Relaxed structures from a DFT study of CH3 adsorbed on bare RuAl(110)

They can include metastable forms and reference structures, such as a clean host or a free molecule. Learned potentials proposed many of the starting structures, and made any amorphous part.

A slab (32 Al, 1 C, 3 H and 32 Ru atoms), relaxed in r2SCAN+rVV10 with the first 32 atoms held:
68
Lattice="11.9071 0 0 -5.9535 8.4196 0 0 0 23" pbc="T T F"
Al 1.488 0 5
Al 4.465 0 5
Al 7.442 0 5
Al 10.419 0 5
Ru 0 2.105 5
Ru 2.977 2.105 5
Ru 5.954 2.105 5
Ru 8.93 2.105 5
Al -1.488 4.21 5
Al 1.488 4.21 5
Al 4.465 4.21 5
Al 7.442 4.21 5
Ru -2.977 6.315 5
Ru 0 6.315 5
Ru 2.977 6.315 5
Ru 5.954 6.315 5
Ru 0 0 7.105
Ru 2.977 0 7.105
Ru 5.954 0 7.105
Ru 8.93 0 7.105
Al -1.488 2.105 7.105
Al 1.488 2.105 7.105
Al 4.465 2.105 7.105
Al 7.442 2.105 7.105
Ru -2.977 4.21 7.105
Ru 0 4.21 7.105
Ru 2.977 4.21 7.105
Ru 5.954 4.21 7.105
Al -4.465 6.315 7.105
Al -1.488 6.315 7.105
Al 1.488 6.315 7.105
Al 4.465 6.315 7.105
Al 1.487 0.004 9.186
Al 7.445 0.003 9.185
Al 10.419 0.005 9.185
Ru 0.001 2.107 9.192
Ru 2.98 2.108 9.195
Ru 5.952 2.106 9.194
Ru 8.929 2.108 9.191
Al -1.488 4.211 9.2
Al 1.492 4.21 9.194
Al 4.467 4.217 9.226
Al 7.434 4.209 9.192
Ru -2.976 6.314 9.189
Ru -0.002 6.317 9.19
Ru 2.974 6.313 9.186
Ru 5.958 6.314 9.187
Al -1.49 8.417 9.185
Al 4.467 6.349 11.246
Ru 0 0.018 11.282
Ru 8.93 0.013 11.28
Al -1.491 2.141 11.295
Al 1.499 2.105 11.282
Al 4.468 2.068 11.267
Al 7.435 2.098 11.28
Ru 0.024 4.219 11.285
Ru 8.897 4.223 11.281
Al -1.49 6.288 11.289
Al 1.516 6.308 11.286
Al 7.413 6.314 11.285
Ru -2.979 8.396 11.281
Ru 0.002 8.395 11.278
Ru 2.996 4.215 11.372
Ru 5.94 4.206 11.377
C 4.466 3.549 12.984
H 3.561 4.109 13.357
H 5.33 4.122 13.406
H 4.455 2.587 13.511

A slab (32 Al, 1 C, 3 H and 32 Ru atoms), relaxed in rev-vdW-DF2 with the first 32 atoms held:
68
Lattice="11.9714 0 0 -5.9857 8.465 0 0 0 23.1242" pbc="T T F"
Al 1.496 0 5.027
Al 4.489 0 5.027
Al 7.482 0 5.027
Al 10.475 0 5.027
Ru 0 2.116 5.027
Ru 2.993 2.116 5.027
Ru 5.986 2.116 5.027
Ru 8.978 2.116 5.027
Al -1.496 4.233 5.027
Al 1.496 4.233 5.027
Al 4.489 4.233 5.027
Al 7.482 4.233 5.027
Ru -2.993 6.349 5.027
Ru 0 6.349 5.027
Ru 2.993 6.349 5.027
Ru 5.986 6.349 5.027
Ru 0 0 7.143
Ru 2.993 0 7.143
Ru 5.986 0 7.143
Ru 8.978 0 7.143
Al -1.496 2.116 7.143
Al 1.496 2.116 7.143
Al 4.489 2.116 7.143
Al 7.482 2.116 7.143
Ru -2.993 4.233 7.143
Ru 0 4.233 7.143
Ru 2.993 4.233 7.143
Ru 5.986 4.233 7.143
Al -4.489 6.349 7.143
Al -1.496 6.349 7.143
Al 1.496 6.349 7.143
Al 4.489 6.349 7.143
Ru 0.005 2.113 9.235
Ru 2.994 2.111 9.237
Ru 5.984 2.112 9.238
Ru 8.975 2.113 9.234
Al -1.496 4.234 9.228
Al 1.496 4.232 9.229
Al 4.488 4.225 9.227
Al 7.483 4.232 9.228
Ru -2.995 6.349 9.242
Ru 0.002 6.349 9.242
Ru 2.995 6.349 9.243
Ru 5.984 6.348 9.242
Al -4.501 8.462 9.238
Al -1.496 8.461 9.242
Al 1.506 8.462 9.24
Al 10.476 0.006 9.271
Ru 2.962 0.008 11.323
Ru 6.013 0.006 11.325
Al -1.497 2.154 11.322
Ru -2.994 4.249 11.321
Ru 0.001 4.248 11.323
Ru 2.991 4.204 11.322
Ru 5.986 4.204 11.32
Al 4.491 6.302 11.338
Ru 9 0.004 11.42
Ru 11.952 0.001 11.421
Al 1.467 2.111 11.366
Al 4.488 2.086 11.371
Al 7.511 2.11 11.366
Al 1.511 6.343 11.368
Al 7.467 6.342 11.369
Al -1.497 6.382 11.383
C 4.49 7.798 13.042
H 3.588 8.363 13.432
H 5.373 8.372 13.453
H 4.487 6.828 13.575

A slab (32 Al, 1 C, 3 H and 32 Ru atoms), relaxed in vdW-DF2 with the first 32 atoms held:
68
Lattice="12.2309 0 0 -6.1155 8.6486 0 0 0 23.6256" pbc="T T F"
Al 1.528 0 5.136
Al 4.586 0 5.136
Al 7.644 0 5.136
Al 10.702 0 5.136
Ru 0 2.162 5.136
Ru 3.058 2.162 5.136
Ru 6.116 2.162 5.136
Ru 9.173 2.162 5.136
Al -1.529 4.324 5.136
Al 1.529 4.324 5.136
Al 4.586 4.324 5.136
Al 7.644 4.324 5.136
Ru -3.058 6.487 5.136
Ru 0 6.487 5.136
Ru 3.058 6.487 5.136
Ru 6.116 6.487 5.136
Ru 0 0 7.298
Ru 3.058 0 7.298
Ru 6.116 0 7.298
Ru 9.173 0 7.298
Al -1.528 2.162 7.298
Al 1.529 2.162 7.298
Al 4.586 2.162 7.298
Al 7.644 2.162 7.298
Ru -3.058 4.324 7.298
Ru 0 4.324 7.298
Ru 3.058 4.324 7.298
Ru 6.116 4.324 7.298
Al -4.586 6.487 7.298
Al -1.528 6.487 7.298
Al 1.529 6.487 7.298
Al 4.586 6.487 7.298
Al 1.514 0 9.44
Al 4.587 -0.001 9.437
Al 7.658 0 9.442
Ru 0.005 2.16 9.432
Ru 3.06 2.159 9.432
Ru 6.113 2.161 9.433
Ru 9.169 2.16 9.431
Al -1.528 4.328 9.428
Al 1.527 4.328 9.426
Al 4.586 4.32 9.425
Al 7.647 4.328 9.426
Ru -3.059 6.491 9.437
Ru 0.001 6.49 9.437
Ru 3.063 6.491 9.445
Ru 6.111 6.49 9.444
Al 10.703 0.01 9.473
Ru 3.031 0.012 11.57
Ru 6.138 0.009 11.572
Al 4.587 2.135 11.613
Al -1.529 2.209 11.564
Al 1.497 2.157 11.604
Al 7.676 2.155 11.603
Ru -3.061 4.346 11.572
Ru 0.003 4.345 11.575
Ru 3.055 4.296 11.568
Ru 6.118 4.297 11.568
Al 4.588 6.441 11.593
Al -1.53 6.522 11.625
Al 1.541 6.484 11.602
Al 7.633 6.484 11.604
Ru 9.195 0.015 11.663
Ru 12.211 0.013 11.663
C 4.587 7.851 13.434
H 3.697 8.389 13.814
H 5.465 8.393 13.831
H 4.583 6.867 13.913

A slab (32 Al, 1 C, 3 H and 32 Ru atoms), relaxed in RPBE with the first 32 atoms held:
68
Lattice="12.0857 0 0 -6.0428 8.5458 0 0 0 23.345" pbc="T T F"
Al 1.51 0 5.075
Al 4.532 0 5.075
Al 7.554 0 5.075
Al 10.575 0 5.075
Ru 0 2.137 5.075
Ru 3.022 2.137 5.075
Ru 6.043 2.137 5.075
Ru 9.064 2.137 5.075
Al -1.51 4.273 5.075
Al 1.51 4.273 5.075
Al 4.532 4.273 5.075
Al 7.554 4.273 5.075
Ru -3.022 6.41 5.075
Ru 0 6.41 5.075
Ru 3.022 6.41 5.075
Ru 6.043 6.41 5.075
Ru 0 0 7.212
Ru 3.022 0 7.212
Ru 6.043 0 7.212
Ru 9.064 0 7.212
Al -1.51 2.137 7.212
Al 1.51 2.137 7.212
Al 4.532 2.137 7.212
Al 7.554 2.137 7.212
Ru -3.022 4.273 7.212
Ru 0 4.273 7.212
Ru 3.022 4.273 7.212
Ru 6.043 4.273 7.212
Al -4.532 6.41 7.212
Al -1.51 6.41 7.212
Al 1.51 6.41 7.212
Al 4.532 6.41 7.212
Ru 0.004 2.135 9.318
Ru 3.022 2.132 9.32
Ru 6.042 2.134 9.321
Ru 9.061 2.134 9.317
Al -1.51 4.276 9.322
Al 1.51 4.274 9.323
Al 4.531 4.266 9.322
Al 7.555 4.273 9.322
Ru -3.024 6.411 9.323
Ru 0.002 6.411 9.324
Ru 3.025 6.41 9.326
Ru 6.04 6.408 9.325
Al -4.544 8.543 9.333
Al -1.511 8.544 9.336
Al 1.521 8.544 9.335
Al 10.576 0.006 9.366
Ru 2.991 0.006 11.44
Ru 6.068 0.005 11.442
Al -1.51 2.17 11.411
Ru 3.02 4.248 11.438
Ru 6.044 4.248 11.436
Ru -3.023 4.286 11.437
Ru 0.002 4.286 11.44
Al 4.534 6.371 11.435
Ru 9.091 0.001 11.54
Al 1.483 2.128 11.45
Al 4.531 2.108 11.454
Al 7.581 2.127 11.45
Al -1.511 6.439 11.463
Al 1.523 6.407 11.45
Al 7.542 6.404 11.451
Ru 6.019 8.541 11.541
C 4.533 7.898 13.205
H 3.63 8.456 13.587
H 5.408 8.47 13.619
H 4.529 6.923 13.723

A slab (32 Al and 32 Ru atoms), relaxed in rev-vdW-DF2 with the first 32 atoms held:
64
Lattice="11.9714 0 0 -5.9857 8.465 0 0 0 23.1242" pbc="T T F"
Al 1.496 0 5.027
Al 4.489 0 5.027
Al 7.482 0 5.027
Al 10.475 0 5.027
Ru 0 2.116 5.027
Ru 2.993 2.116 5.027
Ru 5.986 2.116 5.027
Ru 8.978 2.116 5.027
Al -1.496 4.233 5.027
Al 1.496 4.233 5.027
Al 4.489 4.233 5.027
Al 7.482 4.233 5.027
Ru -2.993 6.349 5.027
Ru 0 6.349 5.027
Ru 2.993 6.349 5.027
Ru 5.986 6.349 5.027
Ru 0 0 7.143
Ru 2.993 0 7.143
Ru 5.986 0 7.143
Ru 8.978 0 7.143
Al -1.496 2.116 7.143
Al 1.496 2.116 7.143
Al 4.489 2.116 7.143
Al 7.482 2.116 7.143
Ru -2.993 4.233 7.143
Ru 0 4.233 7.143
Ru 2.993 4.233 7.143
Ru 5.986 4.233 7.143
Al -4.489 6.349 7.143
Al -1.496 6.349 7.143
Al 1.496 6.349 7.143
Al 4.489 6.349 7.143
Al 1.496 0 9.232
Al 4.489 0 9.232
Al 7.482 0 9.232
Al 10.474 0 9.232
Ru 0 2.116 9.241
Ru 2.993 2.116 9.241
Ru 5.986 2.116 9.241
Ru 8.978 2.116 9.241
Al -1.496 4.233 9.232
Al 1.496 4.233 9.232
Al 4.489 4.233 9.232
Al 7.482 4.233 9.232
Ru -2.993 6.349 9.241
Ru 0 6.349 9.241
Ru 2.993 6.349 9.241
Ru 5.986 6.349 9.241
Ru 0 0.001 11.33
Ru 2.993 0.001 11.331
Ru 5.985 0.001 11.33
Ru 8.978 0.001 11.331
Ru -2.993 4.234 11.33
Ru 0 4.233 11.331
Ru 2.993 4.234 11.33
Ru 5.986 4.234 11.331
Al -1.497 2.117 11.371
Al 1.496 2.117 11.37
Al 4.489 2.117 11.37
Al 7.482 2.116 11.37
Al -1.496 6.349 11.37
Al -4.489 6.35 11.37
Al 1.496 6.35 11.371
Al 4.489 6.35 11.371

A slab (32 Al and 32 Ru atoms), relaxed in vdW-DF2 with the first 32 atoms held:
64
Lattice="12.2309 0 0 -6.1155 8.6486 0 0 0 23.6256" pbc="T T F"
Al 1.528 0 5.136
Al 4.586 0 5.136
Al 7.644 0 5.136
Al 10.702 0 5.136
Ru 0 2.162 5.136
Ru 3.058 2.162 5.136
Ru 6.116 2.162 5.136
Ru 9.173 2.162 5.136
Al -1.529 4.324 5.136
Al 1.529 4.324 5.136
Al 4.586 4.324 5.136
Al 7.644 4.324 5.136
Ru -3.058 6.487 5.136
Ru 0 6.487 5.136
Ru 3.058 6.487 5.136
Ru 6.116 6.487 5.136
Ru 0 0 7.298
Ru 3.058 0 7.298
Ru 6.116 0 7.298
Ru 9.173 0 7.298
Al -1.528 2.162 7.298
Al 1.529 2.162 7.298
Al 4.586 2.162 7.298
Al 7.644 2.162 7.298
Ru -3.058 4.324 7.298
Ru 0 4.324 7.298
Ru 3.058 4.324 7.298
Ru 6.116 4.324 7.298
Al -4.586 6.487 7.298
Al -1.528 6.487 7.298
Al 1.529 6.487 7.298
Al 4.586 6.487 7.298
Al 1.528 0 9.433
Al 4.586 0 9.433
Al 7.644 0 9.433
Al 10.701 0 9.433
Ru 0 2.162 9.439
Ru 3.058 2.162 9.439
Ru 6.116 2.162 9.439
Ru 9.173 2.162 9.439
Al -1.529 4.324 9.433
Al 1.529 4.324 9.433
Al 4.586 4.324 9.433
Al 7.644 4.324 9.433
Ru -3.058 6.487 9.439
Ru 0 6.487 9.439
Ru 3.058 6.487 9.439
Ru 6.116 6.487 9.439
Ru 0 0.001 11.582
Ru 3.058 0.001 11.583
Ru 6.115 0.001 11.582
Ru 9.173 0.001 11.583
Al -1.529 2.163 11.614
Al 1.529 2.163 11.613
Al 4.586 2.163 11.613
Al 7.644 2.162 11.613
Ru -3.058 4.325 11.582
Ru 0 4.324 11.583
Ru 3.058 4.325 11.582
Ru 6.116 4.325 11.583
Al -4.586 6.488 11.613
Al -1.528 6.487 11.613
Al 1.528 6.488 11.614
Al 4.586 6.488 11.614

A slab (32 Al and 32 Ru atoms), relaxed in RPBE with the first 32 atoms held:
64
Lattice="12.0857 0 0 -6.0428 8.5458 0 0 0 23.345" pbc="T T F"
Al 1.51 0 5.075
Al 4.532 0 5.075
Al 7.554 0 5.075
Al 10.575 0 5.075
Ru 0 2.137 5.075
Ru 3.022 2.137 5.075
Ru 6.043 2.137 5.075
Ru 9.064 2.137 5.075
Al -1.51 4.273 5.075
Al 1.51 4.273 5.075
Al 4.532 4.273 5.075
Al 7.554 4.273 5.075
Ru -3.022 6.41 5.075
Ru 0 6.41 5.075
Ru 3.022 6.41 5.075
Ru 6.043 6.41 5.075
Ru 0 0 7.212
Ru 3.022 0 7.212
Ru 6.043 0 7.212
Ru 9.064 0 7.212
Al -1.51 2.137 7.212
Al 1.51 2.137 7.212
Al 4.532 2.137 7.212
Al 7.554 2.137 7.212
Ru -3.022 4.273 7.212
Ru 0 4.273 7.212
Ru 3.022 4.273 7.212
Ru 6.043 4.273 7.212
Al -4.532 6.41 7.212
Al -1.51 6.41 7.212
Al 1.51 6.41 7.212
Al 4.532 6.41 7.212
Al 1.511 0 9.326
Al 4.532 0 9.326
Al 7.554 0 9.327
Al 10.575 0 9.326
Ru 0 2.137 9.325
Ru 3.021 2.137 9.325
Ru 6.043 2.137 9.325
Ru 9.064 2.137 9.325
Al -1.51 4.273 9.327
Al 1.51 4.273 9.326
Al 4.532 4.273 9.326
Al 7.554 4.273 9.326
Ru -3.021 6.41 9.325
Ru 0 6.41 9.325
Ru 3.021 6.41 9.325
Ru 6.043 6.41 9.325
Ru 0 0.001 11.446
Ru 3.022 0.001 11.446
Ru 6.042 0.001 11.446
Ru 9.064 0.001 11.446
Ru -3.022 4.274 11.446
Ru 0 4.273 11.446
Ru 3.022 4.274 11.446
Ru 6.043 4.274 11.446
Al -1.511 2.137 11.455
Al 1.511 2.137 11.455
Al 4.532 2.137 11.455
Al 7.554 2.136 11.455
Al -4.532 6.41 11.455
Al -1.511 6.409 11.455
Al 1.511 6.41 11.455
Al 4.532 6.41 11.455
